Relaxed structures from a DFT study of an O vacancy near the interface of amorphous Al2O3 on amorphous In3GaZn2O8

They can include metastable forms and reference structures, such as a clean host or a free molecule. Learned potentials proposed many of the starting structures, and made any amorphous part.

A periodic cell (Al104Ga20In60O315Zn40), relaxed in HSE06:
539
Lattice="11 11 0 -11 11 0 0 0 26.1985" pbc="T T T"
O -3.458 9.472 0.241
O 7.54 9.464 0.24
O 0.331 10.067 0.202
O 0.331 21.057 0.204
In -2.756 3.523 0.397
In -2.753 14.524 0.394
O -5.464 7.191 0.613
O 5.529 7.185 0.606
In 2.587 3.746 0.66
In 2.587 14.752 0.655
Zn -4.072 11.23 0.797
Zn 6.925 11.222 0.794
Zn -7.394 11.334 0.77
Zn 3.589 11.338 0.76
O -1.75 5.164 1.029
Ga -5.253 5.308 1.043
O -1.753 16.167 1.025
Ga -5.257 16.304 1.044
In 3.462 7.466 1.09
O 1.309 7.713 1.129
In -1.617 9.09 1.079
O -5.001 14.194 1.135
O 5.994 14.19 1.129
In 3.467 18.466 1.095
O 1.312 18.707 1.134
In -1.617 20.083 1.077
O 3.873 5.219 1.416
In 0.106 6.008 1.416
O 3.876 16.222 1.414
In 0.107 17.002 1.415
Zn 0.059 2.406 1.612
Zn 0.062 13.408 1.61
O -1.814 2.254 1.707
O -7.727 9.669 1.749
O 3.269 9.673 1.742
O -1.811 13.258 1.709
Zn 1.332 9.71 1.95
O -7.693 13.027 1.922
O 3.3 13.029 1.916
Zn -9.666 9.708 1.951
O 1.057 3.963 2.272
O 1.055 14.971 2.268
O -1.531 7.487 2.401
O -5.133 11.129 2.429
O 5.867 11.123 2.426
O -1.529 18.483 2.402
O -2.133 10.492 2.587
O 8.867 10.487 2.582
O -10.13 11.787 2.574
O 0.87 11.793 2.578
Zn -2.525 5.721 2.728
O -4.464 16.67 2.749
Zn -2.524 16.719 2.728
O -4.466 5.668 2.752
In -5.629 13.127 2.772
In 5.368 13.121 2.766
O 3.909 7.262 3.144
O -7.087 7.26 3.151
Zn 4.13 5.166 3.421
Zn 4.136 16.164 3.421
Zn -2.119 2.697 3.542
Ga -0.664 11.08 3.51
Ga 10.336 11.076 3.504
Ga -8.644 12.526 3.48
Ga 2.356 12.532 3.483
Zn -2.117 13.697 3.545
O 0.576 6.49 3.605
In -6.742 9.428 3.588
O 0.261 9.433 3.64
In 4.259 9.432 3.58
O 0.578 17.491 3.611
O 0.261 20.431 3.643
O -1.554 4.482 4.025
O 7.166 12.95 3.954
O -3.832 12.952 3.959
O -1.552 15.483 4.026
Ga -0.79 7.725 4.111
Ga -0.789 18.725 4.113
O -4.862 8.926 4.197
O 6.136 8.925 4.196
In -3.738 10.693 4.161
In 7.26 10.693 4.157
O -6.257 14.5 4.181
O 4.744 14.494 4.172
In 0.656 4.423 4.31
Zn 2.319 7.088 4.298
O -7.479 11.326 4.298
O 3.526 11.333 4.292
In 0.657 15.424 4.311
Zn 2.322 18.086 4.303
O -0.962 1.462 4.62
In -4.563 6.899 4.589
In 6.438 6.897 4.583
O -0.961 12.466 4.627
O 2.675 5.254 4.836
O 2.678 16.252 4.836
O 1.775 2.565 4.889
O 1.774 13.569 4.895
O -2.454 7.132 4.997
O -2.454 18.132 4.997
O -8.06 8.681 5.244
O 2.941 8.685 5.235
Zn 1.187 9.48 5.399
Zn 1.185 20.477 5.402
O -2.182 10.164 5.609
O 8.812 10.161 5.604
In -4.688 13.874 5.624
In 6.306 13.878 5.617
O -4.14 4.99 5.683
O -4.135 15.987 5.681
O -0.16 8.088 5.892
O -0.166 19.09 5.898
O -4.649 11.485 6.003
Zn 4.33 11.5 6.048
O 6.349 11.49 6.001
In -2.035 4.966 6.059
Zn -6.668 11.493 6.051
In -2.033 15.964 6.061
In 3.113 3.87 6.229
In 3.104 14.883 6.244
O 0.115 4.851 6.283
O -5.831 6.932 6.271
O 5.173 6.93 6.265
O 0.117 15.853 6.285
Zn 1.159 1.581 6.531
In -1.845 12.037 6.501
In 9.149 12.038 6.49
Zn 1.159 12.592 6.543
O -6.484 13.38 6.612
O 4.508 13.389 6.613
O -2.893 2.939 6.755
In -2.116 8.395 6.84
O -2.889 13.938 6.764
In -2.125 19.392 6.833
O -9.847 10.645 6.888
O 1.157 10.653 6.883
Zn 0.373 6.567 7.067
In -7.111 8.241 7.133
In 3.891 8.237 7.121
Zn 0.371 17.568 7.071
Zn -5.14 5.463 7.316
Zn -5.138 16.46 7.311
O -0.408 2.033 7.492
O -0.408 13.044 7.505
O -1.655 6.4 7.64
O -6.68 10.271 7.607
O 4.325 10.266 7.596
O -1.655 17.402 7.644
O 2.124 2.809 7.762
O 2.117 13.825 7.779
O 1.785 7.753 7.868
O 1.775 18.748 7.883
O -3.817 8.729 7.978
O 7.186 8.728 7.984
In -4.554 10.745 8.01
In 6.444 10.743 8.006
O 4.167 4.699 8.072
O 4.163 15.707 8.083
Ga 0.931 9.461 8.235
Ga 0.925 20.458 8.242
O -2.634 11.55 8.421
O 8.359 11.55 8.408
In -6.995 13.51 8.703
In 4.004 13.517 8.707
O -0.817 9.12 8.789
O -0.824 20.136 8.818
O -4.186 4.81 8.924
O -5.041 12.704 8.94
O 5.953 12.707 8.941
In -3.22 13.767 8.866
In 7.774 13.766 8.854
O -4.182 15.811 8.92
In 0.359 2.985 9.118
In 0.354 14.002 9.132
O -6.621 7.999 9.224
O 4.385 8 9.219
Zn -2.372 5.579 9.252
Zn -2.371 16.582 9.254
O -1.572 3.824 9.723
O -1.576 14.833 9.747
Zn 2.24 7.5 9.82
O 1.828 9.624 9.847
In 3.966 10.067 9.844
Zn 2.238 18.496 9.836
In -4.447 8.131 9.875
In 6.553 8.125 9.88
O -9.172 9.625 9.85
In -7.036 10.07 9.863
In 4.785 5.204 10.035
O -7.711 12.029 9.976
O 3.293 12.017 9.953
In 4.778 16.221 10.045
O -4.927 10.158 10.174
O 6.076 10.154 10.178
In -1.735 11.096 10.218
In 9.257 11.079 10.201
O -0.117 1.279 10.34
Ga -0.874 8.052 10.345
O -0.104 12.289 10.345
O 1.778 3.766 10.4
O -2.515 7.182 10.414
O 1.738 14.805 10.437
O -2.519 18.175 10.43
Ga -0.881 19.054 10.363
O 0.495 6.906 10.643
Zn -9.456 11.428 10.673
Zn 1.558 11.441 10.669
O -6.417 14.255 10.71
O 4.56 14.267 10.718
O 0.492 17.924 10.68
Zn -5.057 12.636 10.936
O -3.034 12.686 10.913
Zn 5.931 12.651 10.933
O 7.957 12.671 10.898
O 3.177 6.312 11.044
O -5.016 6.5 11.141
O 5.983 6.48 11.14
O 3.172 17.319 11.068
O -1.183 9.51 11.525
O -1.215 20.503 11.549
Ga -8.045 13.824 11.575
Ga 2.93 13.876 11.591
In -1.804 2.961 11.893
In 1.379 5.328 11.855
In -1.802 13.971 11.934
In 1.351 16.364 11.923
O -7.299 9.527 12.028
O 3.725 9.522 12.012
Zn -3.162 6.403 12.165
Zn -3.162 17.384 12.17
In -6.534 7.477 12.295
In 4.463 7.466 12.277
O -8.907 12.356 12.309
O 2.103 12.383 12.306
O -0.176 3.979 12.451
O -0.206 15.021 12.533
O -3.056 4.541 12.642
O -4.794 8.549 12.728
O 6.228 8.529 12.687
O -5.647 12.221 12.706
O 5.366 12.205 12.704
O -3.032 15.554 12.715
O 2.887 4.149 12.849
Zn -5.518 10.329 12.824
Zn 5.522 10.319 12.776
O 2.868 15.181 12.879
O -0.982 1.389 13.326
Ga -1.098 8.972 13.312
O -0.966 12.401 13.323
Ga -1.116 19.954 13.325
O -2.327 7.589 13.515
Ga 0.841 1.444 13.61
Ga 0.855 12.473 13.617
O -2.313 18.537 13.569
O 0.608 8.39 13.745
In -8.573 9.398 13.671
In 2.458 9.435 13.652
O 0.572 19.372 13.79
O 0.846 5.68 14.001
O 3.416 7.525 14.005
O 3.414 18.518 14.017
O 0.819 16.709 14.078
Al -0.059 4.214 14.175
Ga -5.082 13.02 14.231
Ga 5.902 13.034 14.221
Al -3.49 4.203 14.317
O -5.33 14.863 14.297
O 5.668 14.872 14.264
Al -0.076 15.241 14.267
Zn 3.837 4.448 14.394
Al -3.499 15.208 14.377
Zn 3.838 15.471 14.413
O 1.369 10.963 14.548
O -3.276 13.413 14.491
O 7.706 13.403 14.489
In -3.895 8.516 14.603
In 7.087 8.476 14.571
O -9.654 10.949 14.564
O 0.934 2.884 14.749
O 6.355 10.417 14.693
O -4.651 10.467 14.697
O -1.581 9.939 14.834
O 0.935 13.892 14.779
O 9.368 9.899 14.86
Al 0.718 7.092 14.952
O -1.562 4.479 15.079
Al 0.585 18.097 15.067
In -1.827 12.086 15.238
In 9.148 12.065 15.232
O -1.537 15.493 15.278
O -3.733 5.687 15.382
O -3.736 16.674 15.425
O -7.935 9.384 15.728
O 3.068 9.376 15.718
O 4.034 5.773 15.913
O -0.815 7.255 15.871
Al -7.39 7.634 15.861
Al 3.62 7.625 15.853
O 5.26 12.557 15.944
O 4.028 16.783 15.931
Al -2.046 5.968 15.974
O -5.387 7.681 15.957
O 5.639 7.668 15.951
O -5.746 12.57 15.954
Al -2.088 17.167 16.068
O 1.903 6.877 16.204
O 1.876 17.896 16.236
O 3.007 3.534 16.286
Al -1.244 8.966 16.312
Al -9.164 10.536 16.267
Al 1.83 10.527 16.251
Al 6.153 11.048 16.302
Al -4.841 11.069 16.319
O 3.021 14.534 16.294
Al -1.147 19.878 16.266
Al 5.737 5.838 16.422
Al -5.25 5.863 16.416
Al 1.218 2.649 16.513
O -2.933 8.481 16.627
Al 1.234 13.648 16.552
O -2.787 19.136 16.598
O -0.618 2.065 16.693
Al 2.363 5.197 16.702
O -0.606 13.085 16.713
Al 2.364 16.207 16.702
O -3.159 11.422 16.798
O 7.838 11.358 16.807
O 0.293 9.723 16.92
O 2.071 12.136 16.871
O -8.946 12.153 16.883
O 0.302 20.728 16.936
O 0.64 4.325 17.033
Al -6.466 13.87 16.966
Al 4.543 13.866 16.964
O 0.663 15.355 17.018
O 5.727 15.186 17.235
Al -1.229 14.691 17.263
O -5.289 15.186 17.259
Al -1.231 3.591 17.381
O 5.536 9.807 17.39
O -5.504 9.854 17.409
Al 6.572 8.226 17.491
Al -4.474 8.281 17.496
O -2.119 5.172 17.557
O -2.112 16.27 17.632
O 8.031 13.889 17.816
O -2.954 13.95 17.776
O 3.834 7.749 17.851
O -7.167 7.765 17.865
O -4.393 6.418 17.975
O -4.43 17.407 17.999
Al -3.744 4.462 18.121
Al -3.745 15.496 18.127
O -8.412 10.282 18.22
O 2.605 10.259 18.212
Al -6.926 9.416 18.341
Al 4.098 9.398 18.323
Al 7.912 12.235 18.342
Al -3.081 12.298 18.326
O 2.526 5.32 18.452
O -6.813 13.049 18.462
O 4.203 13.033 18.456
O 2.537 16.323 18.454
Al 0.834 9.639 18.657
Al 2.537 12.135 18.704
Al -8.466 12.154 18.718
O 1.434 13.603 18.745
Al 0.833 20.648 18.68
O 1.417 2.597 18.8
Al 2.688 6.979 18.949
Al 2.686 17.982 18.952
Al 1.082 4.394 19.082
O -4.531 11.67 19.15
O -0.787 14.548 19.119
Al 1.078 15.402 19.062
O -0.809 3.518 19.177
O 1.31 8.021 19.156
O -4.202 8.565 19.249
O 6.846 8.562 19.232
O 6.458 11.626 19.154
O 1.322 19.038 19.18
O -0.856 9.13 19.259
O -1.679 11.933 19.347
O -0.853 20.128 19.275
O 0.022 5.783 19.445
O 9.321 11.914 19.365
O 0.044 16.806 19.446
Al -0.123 1.879 19.537
O 0.788 11.244 19.514
Al -0.125 12.899 19.471
O -10.221 11.236 19.561
Al -3.81 6.836 19.697
Al -3.799 17.828 19.72
O -3.521 4.769 19.873
Al -1.585 5.071 19.94
Al -0.358 7.472 19.901
O -3.529 15.78 19.884
Al -1.573 16.079 19.896
Al -0.352 18.479 19.918
O -2.096 6.84 20.022
Al -5.936 12.588 19.968
Al 5.064 12.572 19.97
O -2.088 17.846 20.047
O -6.49 9.403 20.133
O 4.524 9.387 20.119
Al -1.538 10.401 20.236
Al -4.642 10.039 20.27
Al 6.366 10.021 20.274
Al 9.47 10.387 20.262
O -7.669 11.925 20.409
O 3.329 11.912 20.4
O 3.41 6.812 20.546
O 3.418 17.812 20.546
O 1.814 4.345 20.904
O -5.085 6.427 20.882
O 5.908 6.432 20.887
O 1.82 15.34 20.887
O -3.047 10.253 21.042
O -5.112 13.877 20.976
O 5.894 13.867 20.971
O 7.955 10.249 21.056
O 0.437 12.939 21.221
O 0.428 1.932 21.275
Al -6.194 7.808 21.291
Al 4.801 7.805 21.291
Al -4.883 15.674 21.326
Al 6.115 15.671 21.327
Al 0.942 11.228 21.42
O -5.447 11.41 21.368
O 5.55 11.4 21.373
O 2.056 9.852 21.526
Al -7.224 10.526 21.471
Al 3.775 10.511 21.465
Al -10.06 11.22 21.466
O -1.186 4.666 21.621
Al 2.918 5.53 21.644
O 0.124 7.465 21.614
O -8.936 9.856 21.552
O -1.182 15.667 21.593
Al 2.921 16.524 21.632
O 0.124 18.472 21.629
O -0.602 10.448 21.706
O 10.394 10.439 21.738
O 6.145 8.832 21.944
O -4.859 8.837 21.953
Al 1.349 3.13 22.091
Al 1.343 14.126 22.069
O 4.331 4.607 22.219
O 4.337 15.604 22.212
Al -4.508 12.717 22.302
Al 6.49 12.709 22.303
Al 1.67 8.188 22.377
Al 1.677 19.18 22.388
Al 0.079 5.788 22.51
Al 0.077 16.782 22.492
O -7.403 8.286 22.583
O 3.596 8.302 22.575
Al -3.47 9.619 22.631
Al 7.527 9.612 22.64
O -2.85 13.328 22.685
O 8.147 13.322 22.693
O -3.845 4.877 22.837
O 1.853 6.338 22.795
O -3.843 15.88 22.834
O 1.852 17.322 22.787
Al -2.197 4.137 22.979
O -8.268 13.443 23.018
O 2.73 13.446 23.004
Al -2.188 15.147 22.963
O 0.606 4.077 23.332
O -7.039 10.946 23.28
O 3.953 10.942 23.274
O 0.596 15.063 23.317
O -2.05 8.936 23.442
Al -0.574 10.033 23.4
O -10.004 11.439 23.432
O 0.988 11.447 23.403
Al -0.583 21.011 23.426
O -4.002 11.112 23.543
O 6.995 11.107 23.548
Al -6.881 14.42 23.518
Al 4.117 14.42 23.512
O -2.059 19.922 23.457
O -1.23 5.92 23.741
O -5.439 13.406 23.687
O 5.557 13.4 23.685
O -1.235 16.905 23.728
O 0.712 8.837 23.847
Al -8.372 11.878 23.877
Al 2.618 11.879 23.856
O 0.714 19.826 23.858
O -6.031 6.451 24.099
O 4.968 6.46 24.086
Al -4.482 5.784 24.239
Al -6.897 7.918 24.212
Al 4.098 7.923 24.205
Al -4.488 16.778 24.235
Al -5.611 10.819 24.329
Al 5.38 10.819 24.326
Al -2.46 12.55 24.25
Al 8.536 12.537 24.256
Al -1.795 7.417 24.391
Al -1.797 18.397 24.395
O -1.189 11.342 24.545
O -1.672 3.377 24.601
O 9.808 11.333 24.557
O -1.674 14.379 24.595
O -3.487 7.149 24.821
O -5.658 9.118 24.807
O 5.344 9.116 24.8
O -3.488 18.135 24.828
Al 0.065 3.829 24.967
Al 0.065 14.827 24.956
O 2.775 8.057 25.341
Al 0.509 11.595 25.343
O -7.008 14.391 25.303
O 3.992 14.391 25.298
O 2.779 19.05 25.347
Al 0.514 0.591 25.35
O 2.326 11.606 25.53
O -4.411 4.652 25.597
Al 0.974 8.419 25.611
O -8.667 11.606 25.55
O -3.554 12.801 25.637
O 7.442 12.797 25.638
Al -5.33 13.583 25.587
Al 5.663 13.575 25.586
O -4.424 15.642 25.59
Al 0.977 19.408 25.618
O -0.784 7.794 25.776
Al -4.497 8.229 25.811
Al 6.5 8.223 25.807
O -5.825 11.764 25.822
O 5.168 11.76 25.821
O 0.43 13.31 25.848
O -0.782 18.778 25.778
O 0.432 2.308 25.85
O 1.013 4.918 25.98
O 1.011 15.918 25.97
